Relaxed structures: amorphous SiO2/HfO2 with an oxide layer of 50% Ga and 50% P

Each slab has the added oxide between SiO2 below and HfO2 above. Learned potentials melted, quenched and relaxed it. DFT then relaxed only its middle, for up to 12 steps.

A slab (Ga4Hf24O112P4Si24), relaxed in r2SCAN:
168
Lattice="10.5 0 0 0 10.5 0 0 0 30" pbc="T T F"
O 9.98 6.447 5.383
O 8.835 9.25 5.403
O 1.002 4.284 5.729
O 8.344 1.584 5.81
Si 9.176 7.733 6.021
O 3.7 4.014 6.146
O 8.813 4.104 6.124
O 4.013 0.08 6.184
O 2.123 1.965 6.249
Si 10.143 5.045 6.223
O 7.734 7.048 6.213
O 5.351 8.254 6.177
Si 8.335 0.041 6.332
O 6.27 3.27 6.394
Si 7.845 2.907 6.645
Si 2.203 3.553 6.554
O 1.362 9.98 6.608
O 6.756 10.362 6.671
Si 2.582 0.539 6.837
O 5.545 5.747 6.764
Si 5.262 9.753 6.8
Si 6.294 7.138 6.894
Si 5.084 4.227 6.962
O 10.095 8.07 7.318
O 9.394 0.018 7.587
Si 0.196 9.522 7.673
O 10.331 5.324 7.825
O 1.98 3.914 8.142
O 7.871 2.614 8.26
O 2.798 0.661 8.436
O 6.611 7.559 8.441
O 4.989 9.603 8.387
O 4.756 4.007 8.532
Si 0.583 4.335 8.872
O 10.26 2.956 9.045
O 0.914 9.46 9.122
Si 6.036 8.766 9.35
Si 8.781 2.639 9.573
Si 2.108 10.379 9.709
O 7.324 9.596 9.872
Si 4.325 4.132 10.065
O 8.58 1.246 10.32
O 3.062 3.166 10.319
O 0.695 5.079 10.309
O 1.443 1.039 10.607
O 3.903 5.617 10.599
O 8.462 3.785 10.689
O 5.305 8.278 10.685
O 3.051 9.498 10.679
Si 7.414 0.312 10.919
O 5.921 0.966 11.044
O 5.557 3.678 11.02
Si 2.251 2.218 11.335
Si 4.162 8.845 11.68
Si 0.851 4.698 11.88
O 1.107 3.114 12.031
O 3.398 1.568 12.236
Si 3.599 5.928 12.188
Si 8.585 3.796 12.297
Si 4.922 1.067 12.358
O 7.91 10.49 12.439
O 2.087 5.46 12.518
O 3.669 7.52 12.464
Si 5.706 3.832 12.639
O 9.838 4.858 12.672
O 4.728 9.979 12.718
O 8.983 2.372 12.904
O 7.225 4.341 12.953
O 4.622 4.975 13.06
O 5.579 2.3 13.242
Si 8.759 0.888 13.475
O 0.389 7.168 13.588
O 10.162 0.121 13.76
Ga 9.49 6.288 14.152
O 1.398 1.805 14.428
O 7.935 7.042 14.421
O 1.805 9.756 14.604
P 0.853 0.434 14.756
O 8.062 1.116 14.925
Ga 1.223 8.001 14.932
O 2.7 6.916 15.233
O 6.999 9.398 15.274
O 2.229 4.433 15.622
P 7.39 0.176 15.98
O 10.318 8.436 16.102
O 0.312 0.627 16.202
P 2.843 5.729 16.202
O 9.418 5.927 16.211
Hf 8.156 7.876 16.203
Hf 1.407 2.732 16.377
O 4.332 5.489 16.515
O 6.326 0.992 16.649
O 9.844 3.526 16.551
O 2.926 1.616 16.768
O 7.44 4.537 16.962
P 8.935 4.659 17.02
O 8.388 10.176 17.073
O 6.681 7.29 17.279
O 2.057 6.059 17.462
Hf 10.348 9.644 17.764
Hf 5.573 5.954 18.054
O 8.962 7.944 18.339
O 1.449 2.858 18.407
O 1.44 0.049 18.56
O 8.028 2.255 18.643
O 9.291 4.99 18.589
O 4.64 10.421 18.563
Hf 3.073 1.248 18.703
Hf 6.328 1.202 18.705
O 4.791 2.52 18.685
O 4.408 7.542 18.68
O 1.049 8.065 18.73
Ga 2.687 6.648 19.146
Ga 10.236 6.681 19.119
O 3.837 5.168 19.384
O 6.464 4.832 19.595
O 1.133 5.615 19.823
O 9.847 9.961 19.838
O 6.731 10.132 19.895
Hf 8.106 3.565 20.003
Hf 4.763 9.007 20.057
Hf 1.181 3.69 20.158
Hf 8.194 8.749 20.187
Hf 4.798 3.737 20.252
Hf 1.385 9.354 20.308
O 3.09 10.346 20.485
O 2.931 2.648 20.61
O 9.943 2.871 20.646
O 6.46 2.433 20.688
O 6.429 7.743 20.672
O 2.857 7.794 20.674
O 9.751 7.447 20.761
O 1.175 3.669 22.32
O 4.674 3.667 22.324
O 8.178 3.672 22.326
O 1.18 8.918 22.333
O 4.689 8.921 22.331
O 8.184 8.923 22.336
O 1.18 1.144 22.515
O 4.68 1.145 22.521
O 8.18 1.148 22.527
O 1.18 6.397 22.519
O 4.68 6.398 22.519
O 8.18 6.399 22.526
Hf 2.929 2.263 22.805
Hf 6.429 2.263 22.812
Hf 9.931 2.263 22.809
Hf 2.931 7.514 22.814
Hf 6.431 7.515 22.818
Hf 9.931 7.517 22.819
Hf 1.178 4.927 23.904
Hf 4.676 4.928 23.905
Hf 8.178 4.928 23.91
Hf 1.182 10.181 23.911
Hf 4.681 10.179 23.913
Hf 8.181 10.181 23.917
O 2.928 0.831 24.337
O 6.428 0.831 24.341
O 9.935 0.832 24.338
O 2.927 3.638 24.274
O 6.427 3.638 24.279
O 9.929 3.639 24.278
O 2.929 6.077 24.334
O 6.426 6.077 24.341
O 9.931 6.078 24.339
O 2.933 8.889 24.283
O 6.432 8.891 24.288
O 9.932 8.89 24.291

A slab (Ga4Hf24O112P4Si24), relaxed in r2SCAN:
168
Lattice="10.5 0 0 0 10.5 0 0 0 30" pbc="T T F"
O 6.786 10.088 5.481
O 1.712 0.873 5.609
O 9.535 0.22 5.686
O 4.285 0.281 5.674
O 4.627 8.132 5.74
O 7.779 2.079 6.04
O 3.583 2.873 6.033
O 4.343 5.45 5.987
O 2.183 6.984 6.055
Si 5.308 9.598 6.091
Si 8.001 0.454 6.219
Si 3.167 1.306 6.242
Si 0.483 0.132 6.421
O 9.868 6.897 6.365
Si 3.774 6.914 6.452
O 8.024 4.979 6.632
O 0.832 9.074 6.694
Si 4.42 4.039 6.815
Si 0.841 7.464 6.843
Si 7.532 3.424 6.964
O 5.934 3.531 7.022
Si 8.569 6.41 7.254
O 7.524 7.674 7.496
O 5.565 9.463 7.688
O 7.997 10.326 7.748
O 3.092 1.121 7.847
O 0.487 0.898 7.867
O 3.866 6.94 8.096
Si 7.041 9.083 8.25
O 8.294 2.97 8.315
O 3.903 4.361 8.33
O 1.005 6.893 8.367
Si 1.804 0.98 8.812
O 9.058 6.115 8.765
Si 3.947 5.738 9.203
Si 10.407 6.718 9.569
O 1.534 10.131 9.633
O 5.652 2.151 9.761
Si 7.274 2.712 9.806
O 7 8.894 9.796
O 2.57 1.998 9.917
O 2.532 5.454 9.887
O 5.251 5.903 10.092
O 10.415 8.174 10.348
Si 4.129 2.014 10.544
O 8.076 1.538 10.63
O 7.197 4.201 10.576
O 0.299 5.728 10.811
Si 0.765 9.47 10.878
Si 6.382 5.506 11.193
Si 1.756 5.144 11.253
Si 6.645 8.539 11.317
O 4.105 0.618 11.445
O 4.149 3.344 11.457
O 7.094 6.959 11.506
O 10.096 10.438 11.536
O 5.02 8.694 11.567
Si 8.551 0.493 11.829
O 2.158 9.171 11.784
O 1.448 3.701 11.995
Si 3.742 9.636 12.016
O 7.555 9.682 12.066
O 2.999 5.718 12.199
Si 4.099 4.538 12.559
O 5.607 5.109 12.58
O 8.473 1.357 13.191
Si 1.736 3.721 13.62
O 3.827 9.546 13.672
O 3.4 3.93 13.887
O 1.016 5.095 14.072
O 8.524 3.809 14.262
Si 8.13 2.269 14.495
O 1.426 2.513 14.618
O 7.317 6.514 14.608
O 3.318 7.267 14.727
O 6.459 2.099 14.768
O 5.627 8.397 14.859
P 4.041 8.605 14.887
Ga 8.629 5.293 15.298
Hf 1.712 6.166 15.559
O 10.084 6.502 15.637
P 6.717 7.466 15.637
O 8.912 1.643 15.766
O 4.088 1.886 15.787
P 5.55 2.281 16.046
Ga 2.456 2.734 16.146
O 3.613 9.357 16.12
O 7.843 8.373 16.162
O 5.563 3.748 16.433
O 0.307 9.952 16.597
O 2.231 4.61 16.723
O 5.904 6.784 16.709
O 1.444 7.717 16.783
Hf 9.814 8.105 16.868
O 8.074 4.98 16.987
O 6.167 1.333 17.097
Hf 9.954 1.185 17.325
Ga 2.063 9.446 17.259
O 1.382 1.855 17.381
Hf 6.36 5.038 17.855
O 8.692 10.375 18.43
O 8.857 2.531 18.502
O 9.439 7.171 18.487
O 3.053 10.365 18.573
O 4.384 5.555 18.695
O 3.341 2.932 18.832
Hf 7.12 1.455 18.898
Hf 2.406 4.771 18.925
O 0.846 9.072 18.926
O 6.302 3.272 19.039
Ga 2.115 1.48 19.174
O 1.639 6.67 19.334
O 6.858 6.283 19.445
O 0.76 3.867 19.569
O 0.324 1.106 19.786
P 1.315 8.008 19.953
O 5.551 1.032 20.124
Hf 8.683 6.633 20.191
Hf 9.686 2.996 20.294
O 5.172 8.347 20.286
Hf 4.21 10.005 20.292
Hf 9.524 9.956 20.289
Hf 4.689 3.08 20.428
Hf 5.006 6.306 20.463
O 8.325 1.183 20.736
O 8.65 4.671 20.73
O 2.57 8.493 20.717
O 3.011 1.271 20.842
O 3.163 4.742 20.8
O 8.125 8.47 20.794
O 0.105 8.031 20.879
O 5.715 4.623 21.152
O 4.138 2.997 22.444
O 9.389 2.993 22.44
O 4.139 6.496 22.443
O 9.388 6.492 22.441
O 4.138 9.994 22.443
O 9.388 9.992 22.441
O 1.61 2.993 22.639
O 6.861 2.992 22.638
O 1.61 6.495 22.638
O 6.859 6.492 22.636
O 1.61 9.995 22.639
O 6.859 9.993 22.636
Hf 2.723 1.244 22.927
Hf 7.973 1.243 22.923
Hf 2.723 4.746 22.927
Hf 7.974 4.743 22.923
Hf 2.724 8.245 22.926
Hf 7.973 8.243 22.924
Hf 0.136 2.992 24.027
Hf 5.388 2.993 24.028
Hf 0.135 6.492 24.026
Hf 5.386 6.492 24.027
Hf 0.137 9.992 24.027
Hf 5.387 9.992 24.028
O 4.089 1.246 24.401
O 6.531 1.243 24.449
O 9.338 1.246 24.398
O 1.28 4.743 24.449
O 4.089 4.749 24.403
O 6.531 4.742 24.449
O 9.339 4.744 24.399
O 4.09 8.246 24.402
O 6.532 8.242 24.447
O 9.339 8.244 24.399
O 1.281 1.242 24.451
O 1.281 8.243 24.451

A slab (Ga4Hf24O112P4Si24), relaxed in r2SCAN:
168
Lattice="10.5 0 0 0 10.5 0 0 0 29" pbc="T T F"
O 10.209 9.089 5.087
O 7.659 10.104 5.078
O 9.969 1.146 5.175
O 5.818 1.536 5.192
O 5.078 9.391 5.152
O 4.571 6.675 5.268
O 2.568 8.235 5.288
O 1.618 2.688 5.438
O 4.926 4.071 5.639
Si 9.177 10.267 5.608
Si 6.171 0 5.653
O 2.42 5.132 5.679
Si 4.148 8.184 5.742
O 7.561 3.459 5.827
Si 1.2 8.951 5.802
O 1.77 10.483 5.813
Si 0.911 1.338 5.944
Si 6.017 2.934 6.032
Si 4.015 5.354 6.056
Si 1.333 4.062 6.272
O 10.188 4.301 6.279
Si 8.727 3.839 6.916
O 0.701 8.116 7.106
O 9.097 10.41 7.248
O 6.209 0.022 7.283
O 4.386 8.223 7.364
O 0.667 1.459 7.543
O 5.759 2.565 7.602
O 4.184 5.686 7.665
O 1.819 3.884 7.794
O 8.077 5.046 7.777
O 8.884 2.545 7.89
Si 9.695 1.157 8.134
Si 5.887 1.155 8.393
Si 4.749 7.035 8.425
O 9.07 7.347 8.388
O 6.361 6.863 8.635
Si 0.97 7.788 8.64
Si 7.93 6.365 8.704
O 1.501 6.262 8.861
O 2.237 8.819 9.046
Si 1.702 4.705 9.157
O 4.526 1.038 9.252
O 7.099 1.102 9.464
O 9.883 0.715 9.657
O 4.194 7.425 9.924
O 0.425 4.106 10.024
O 0.09 8.155 10.008
O 2.998 4.407 10.114
O 7.925 5.686 10.31
Si 3.127 8.573 10.369
Si 4.292 0.908 10.841
Si 7.138 1.518 11.015
O 3.783 9.901 11.049
O 7.426 3.123 11.085
Si 9.877 0.705 11.247
O 3.279 2.064 11.375
Si 8.012 4.581 11.399
Si 3.1 3.668 11.545
Si 0.557 8.44 11.485
Si 0.307 3.626 11.557
O 2.146 8.075 11.595
O 5.692 1.173 11.655
O 8.326 0.709 11.751
O 0.061 2.065 11.772
O 0.196 9.982 11.897
O 9.486 4.417 12.174
O 1.689 3.966 12.334
O 4.294 4.294 12.43
O 10.275 7.551 12.61
O 7.242 5.012 12.87
Ga 5.518 5.123 13.308
O 8.67 2.622 14.115
Si 0.063 7.098 14.124
O 6.906 8.163 14.092
Ga 8.569 4.519 14.229
O 3.785 8.291 14.254
O 1.52 6.544 14.361
O 9.481 6.031 14.595
O 8.114 0.167 14.667
O 5.004 6.079 14.727
Ga 8.39 8.845 14.819
Ga 3.157 6.536 14.945
O 10.241 8.545 15.045
P 8.796 1.474 15.107
O 10.295 1.156 15.309
P 3.558 9.122 15.53
O 2.396 10.075 15.53
Hf 5.896 7.728 15.681
O 7.579 4.532 15.759
O 4.94 9.587 15.983
O 3.091 5.116 16.177
O 7.829 7.836 16.404
Hf 0.516 10.127 16.374
O 3.525 1.88 16.522
O 8.169 1.868 16.47
O 3.165 7.874 16.507
Hf 7.872 3.875 17.538
P 2.597 2.048 17.628
O 1.862 3.533 17.604
P 2.678 4.858 17.583
O 9.458 10.172 17.638
O 1.267 1.258 17.726
O 5.589 7.458 17.837
O 1.049 8.985 17.996
O 1.736 5.958 18.147
O 6.487 2.366 18.218
O 9.239 5.406 18.23
O 6.757 5.357 18.3
Hf 7.749 7.193 18.288
Hf 7.895 0.748 18.416
O 3.862 4.729 18.543
O 7.186 9.336 18.541
Hf 2.701 8.035 18.588
O 9.124 2.638 18.66
O 3.795 9.646 18.725
O 3.234 2.06 19.05
Hf 5.288 5.803 19.615
Hf 0.105 5.859 19.594
O 9.306 7.588 19.557
Hf 5.45 9.027 19.566
Hf 10.3 9.366 19.617
Hf 0.167 2.066 19.697
Hf 5.158 2.247 19.663
O 4.01 7.344 19.936
O 9.111 0.516 20.007
O 6.151 0.53 20.079
O 0.833 3.978 20.126
O 1.254 7.564 20.12
O 1.158 0.352 20.202
O 6.617 7.321 20.174
O 5.97 3.951 20.258
O 5.179 2.199 21.797
O 10.429 2.197 21.793
O 5.182 5.698 21.796
O 10.434 5.7 21.795
O 5.182 9.201 21.797
O 10.432 9.202 21.795
O 2.457 2.199 21.994
O 7.708 2.198 21.992
O 2.461 5.697 21.993
O 7.71 5.698 21.99
O 2.46 9.199 21.993
O 7.709 9.199 21.999
Hf 1.347 0.448 22.278
Hf 6.597 0.448 22.282
Hf 1.347 3.948 22.279
Hf 6.596 3.948 22.279
Hf 1.349 7.448 22.279
Hf 6.598 7.448 22.281
Hf 3.932 2.198 23.384
Hf 9.184 2.197 23.38
Hf 3.934 5.697 23.383
Hf 9.183 5.697 23.38
Hf 3.934 9.198 23.382
Hf 9.186 9.197 23.384
O 2.789 0.449 23.805
O 5.23 0.45 23.755
O 10.482 0.449 23.752
O 8.04 0.45 23.808
O 2.788 3.949 23.808
O 5.23 3.947 23.753
O 8.038 3.948 23.803
O 10.479 3.948 23.75
O 2.79 7.449 23.805
O 5.231 7.446 23.753
O 8.04 7.446 23.807
O 10.481 7.45 23.751

A slab (Ga4Hf24O112P4Si24), relaxed in r2SCAN:
168
Lattice="10.5 0 0 0 10.5 0 0 0 30" pbc="T T F"
O 7.376 3.233 5.238
O 6.539 0.26 5.646
Si 7.037 1.801 6.023
O 9.09 5.178 6.138
O 6.461 5.6 6.192
Si 7.638 4.477 6.279
O 8.537 1.467 6.551
O 10.352 9.984 6.607
O 4.227 7.091 6.652
O 6.605 8.215 6.71
O 0.634 2.072 6.831
O 5.668 2.308 6.763
O 10.481 7.232 6.866
Si 6.073 9.755 6.862
Si 5.798 6.813 7.021
O 4.453 9.65 6.999
Si 9.944 0.983 7.137
O 2.06 8.692 7.133
O 3.15 3.108 7.228
O 0.946 4.693 7.24
Si 10.15 5.696 7.263
Si 0.469 8.68 7.383
Si 3.575 8.362 7.469
Si 1.544 3.213 7.569
O 7.687 3.846 7.777
Si 4.573 2.698 7.889
O 6.627 10.364 8.278
O 5.784 6.479 8.628
O 9.738 0.863 8.738
O 4.537 1.378 8.845
O 5.279 3.87 8.803
O 9.519 5.755 8.757
O 0.088 8.867 8.965
O 3.736 7.984 9.058
O 1.504 2.949 9.157
Si 6.876 3.673 9.161
Si 5.978 0.838 9.41
O 6.961 2.126 9.654
Si 4.566 6.718 9.695
Si 0 10.334 9.73
O 1.524 0.479 10.04
O 3.577 5.461 10.09
O 7.55 4.727 10.179
Si 8.991 5.472 10.242
Si 1.818 2.045 10.444
O 5.753 0.128 10.863
O 3.218 2.789 10.945
O 10.054 4.524 11.028
O 9.533 10.322 10.991
O 8.962 6.873 11.08
O 5.286 7.077 11.073
Si 3.449 4.374 11.308
O 0.816 2.248 11.708
O 5.052 4.394 11.915
O 2.007 4.802 12.021
O 0.513 8.432 12.327
Si 0.438 4.708 12.364
Si 9.794 7.395 12.372
Si 5.204 10.342 12.376
O 4.339 8.979 12.461
Si 4.848 7.465 12.575
Ga 10.066 9.966 12.641
O 4.081 0.891 12.843
O 7.494 4.033 12.828
P 5.974 3.945 13.123
O 10.348 6.046 13.106
O 8.715 8.475 13.145
Si 0.657 2.05 13.321
O 3.818 6.503 13.329
O 6.261 7.443 13.4
O 6.536 10.037 13.383
O 5.584 2.553 13.523
O 10.459 3.607 13.58
O 10.107 0.893 13.702
Si 7.218 8.634 13.841
Si 3.731 2.092 13.905
O 2.06 1.756 13.992
O 3.418 3.735 13.956
O 5.819 4.94 14.3
Ga 8.502 4.254 14.385
O 8.312 6.02 14.946
Hf 3.997 5.332 14.955
O 4.223 1.588 15.403
O 7.604 8.363 15.439
O 8.222 3.159 15.739
P 7.928 6.951 16.104
O 3.616 6.907 16.215
O 4.403 3.9 16.456
P 4.352 2.394 16.707
O 6.668 6.531 16.866
O 9.139 7.061 17.037
O 2.928 9.324 16.954
P 3.186 7.915 17.319
O 5.623 1.906 17.422
Ga 7.678 3.431 17.397
O 3.114 2.073 17.536
O 1.97 7.248 18.039
O 4.389 7.826 18.399
O 8.969 4.303 18.502
O 7.937 1.985 18.63
O 6.521 4.294 18.555
Hf 9.664 6.124 18.832
Hf 5.896 6.234 18.855
O 0.74 10.14 18.92
Hf 2.403 0.919 19.016
O 0.666 2.131 18.955
O 7.843 9.96 19
O 4.345 0.042 19.068
O 0.949 5.122 19.064
O 4.095 5.233 19.096
Hf 6.222 0.83 19.172
Hf 9.564 0.919 19.373
O 7.797 6.741 19.388
Ga 2.494 6.101 19.486
O 9.88 7.688 20.15
O 2.789 2.458 20.277
Hf 7.812 3.731 20.283
O 5.966 2.385 20.39
Hf 0.742 3.599 20.396
O 5.882 7.691 20.408
Hf 7.816 8.558 20.441
Hf 4.31 8.948 20.376
Hf 4.368 3.743 20.48
O 2.597 7.693 20.522
Hf 0.911 8.889 20.484
O 9.418 2.394 20.725
O 6.106 4.966 20.895
O 9.521 4.959 20.856
O 6.113 10.127 20.893
O 9.585 10.12 20.942
O 2.534 10.249 20.86
O 2.521 4.87 20.998
O 0.815 3.77 22.546
O 4.309 3.771 22.545
O 7.812 3.776 22.54
O 0.809 9.022 22.543
O 4.318 9.023 22.541
O 7.808 9.024 22.543
O 0.811 1.047 22.743
O 4.314 1.047 22.736
O 7.812 1.052 22.727
O 0.814 6.296 22.738
O 4.312 6.298 22.734
O 7.811 6.299 22.736
Hf 2.563 5.182 23.03
Hf 6.061 5.183 23.025
Hf 9.562 5.185 23.026
Hf 2.561 10.434 23.026
Hf 6.064 10.431 23.025
Hf 9.559 10.434 23.026
Hf 0.812 2.52 24.13
Hf 4.314 2.516 24.127
Hf 7.812 2.518 24.122
Hf 0.812 7.768 24.126
Hf 4.313 7.768 24.125
Hf 7.811 7.768 24.127
O 2.561 3.81 24.504
O 6.06 3.809 24.496
O 9.56 3.811 24.497
O 2.562 9.061 24.495
O 6.061 9.06 24.501
O 9.557 9.061 24.498
O 2.563 1.369 24.553
O 6.066 1.367 24.55
O 9.557 1.37 24.553
O 2.564 6.62 24.554
O 6.06 6.617 24.553
O 9.562 6.62 24.552

A slab (Ga4Hf24O112P4Si24), relaxed in r2SCAN:
168
Lattice="10.5 0 0 0 10.5 0 0 0 30" pbc="T T F"
O 6.931 1.698 5.406
O 6.355 4.455 5.635
O 7.755 9.486 5.63
O 8.863 3.273 5.755
O 6.727 7.056 5.905
Si 7.271 3.165 6.05
O 9.401 7.14 5.993
Si 6.895 0.259 6.207
O 0.881 2.665 6.243
O 5.298 10.439 6.209
O 4.234 6.1 6.32
Si 8.002 7.991 6.292
Si 5.842 5.8 6.45
O 1.516 6.285 6.458
O 3.029 1.208 6.827
O 3.01 3.944 6.85
Si 10.006 3.238 6.892
Si 2.876 5.554 7.043
Si 10.464 6.344 6.999
Si 2.219 2.569 7.162
O 10.113 4.796 7.338
Si 4.367 0.51 7.413
O 7.133 3.147 7.662
O 7.339 0.576 7.766
O 8.03 8.326 7.876
O 6.109 5.636 8.038
O 9.803 2.257 8.21
O 5.075 1.674 8.315
O 10.271 7.116 8.423
O 4.183 9.731 8.375
Si 6.678 1.872 8.533
O 2.779 5.827 8.643
O 1.797 2.549 8.741
Si 8.895 7.682 9.081
Si 4.334 8.517 9.361
Si 0.316 2.278 9.496
Si 6.421 6.132 9.531
O 5.604 7.636 9.576
O 7.968 6.536 9.768
O 8.874 9.208 9.774
O 7.537 1.399 9.93
O 3.019 8.008 10.016
O 10.299 0.88 10.126
Si 2.612 6.375 10.162
Si 8.779 0.247 10.363
O 5.875 4.961 10.469
O 0.193 3.444 10.598
O 1.121 6.363 10.63
O 3.58 5.683 11.207
O 10.159 8.229 11.631
Si 4.798 4.737 11.735
O 4.224 3.237 11.942
O 9.619 5.557 11.869
Si 0.209 6.767 11.93
Si 10.236 4.057 12.046
O 8.723 10.458 11.96
O 4.911 0.636 12.351
O 9.022 3.118 12.557
Si 9.712 9.38 12.732
Si 3.96 1.857 12.83
O 2.423 1.36 12.936
O 5.596 5.364 12.945
O 0.954 4.168 13.086
O 0.553 10.104 13.237
O 7.002 2.068 13.324
O 1.048 6.767 13.274
P 8.132 2.922 13.834
O 8.9 8.574 13.824
Ga 5.938 0.668 13.916
Si 1.688 0.411 14.077
Si 1.302 5.402 14.172
O 7.63 4.329 14.256
O 4.512 2.02 14.38
Si 6.327 5.37 14.409
O 2.86 5.388 14.495
O 6.801 6.819 14.808
O 2.792 9.867 14.757
O 8.956 2.287 14.902
O 6.436 9.877 14.971
O 1.036 1.292 15.229
O 5.251 4.734 15.437
O 0.237 5.42 15.371
Hf 7.777 8.518 15.415
Ga 4.843 3.013 15.906
O 3.458 7.794 16.044
O 6.524 2.223 16.182
Ga 3.491 5.857 16.166
P 2.715 9.124 16.192
O 9.205 9.914 16.25
Hf 9.968 1.32 16.439
O 1.222 8.959 16.417
O 2.245 4.625 16.969
O 8.513 7.453 17.006
O 3.361 10.067 17.219
Hf 0.347 5.051 17.346
O 3.948 2.582 17.387
O 10.075 3.199 17.391
Ga 10.134 8.575 17.351
P 6.84 1.927 17.657
O 4.39 5.503 17.747
O 8.306 1.53 17.87
O 0.469 0.714 18.089
O 0.511 6.982 18.071
O 5.966 0.806 18.154
O 6.776 3.264 18.449
Hf 4.02 0.876 18.734
Hf 3.25 4.022 18.786
O 9.156 5.222 18.84
O 6.345 8.231 18.898
O 3.032 7.665 18.959
O 9.367 8.809 19.006
Hf 8.084 7.067 19.056
Hf 8.821 3.311 19.185
O 1.444 4.79 19.335
Hf 4.827 6.871 19.263
O 2.242 1.863 19.366
P 0.836 1.23 19.482
O 6.638 5.688 19.619
Hf 1.568 6.771 19.764
O 10.392 2.313 20.027
O 4.615 2.69 19.977
O 4.127 5.153 20.243
O 4.546 10.322 20.216
O 0.773 0.052 20.429
Hf 5.947 4.08 20.61
Hf 6.147 9.322 20.726
O 7.808 10.418 20.666
O 7.742 3.15 20.876
Hf 9.516 9.483 20.87
O 4.739 7.725 21.03
O 0.515 7.821 20.994
O 7.965 7.831 20.965
O 2.552 0.809 22.602
O 6.054 0.81 22.602
O 9.55 0.803 22.599
O 2.546 6.058 22.6
O 6.053 6.06 22.597
O 9.555 6.053 22.598
O 2.553 3.334 22.791
O 6.052 3.336 22.788
O 9.552 3.329 22.794
O 2.552 8.584 22.791
O 6.052 8.586 22.789
O 9.553 8.581 22.791
Hf 0.802 2.216 23.083
Hf 4.302 2.219 23.083
Hf 7.801 2.216 23.084
Hf 0.801 7.464 23.084
Hf 4.3 7.47 23.081
Hf 7.801 7.467 23.079
Hf 2.551 4.802 24.182
Hf 6.052 4.803 24.179
Hf 9.552 4.801 24.183
Hf 9.552 10.05 24.182
Hf 2.552 10.051 24.184
Hf 6.053 10.052 24.182
O 0.8 0.841 24.554
O 4.302 0.844 24.554
O 7.802 0.843 24.558
O 0.803 3.651 24.609
O 4.303 3.653 24.608
O 7.799 3.653 24.609
O 0.799 6.092 24.559
O 4.3 6.094 24.55
O 7.801 6.095 24.55
O 0.802 8.9 24.61
O 4.303 8.902 24.61
O 7.801 8.901 24.606
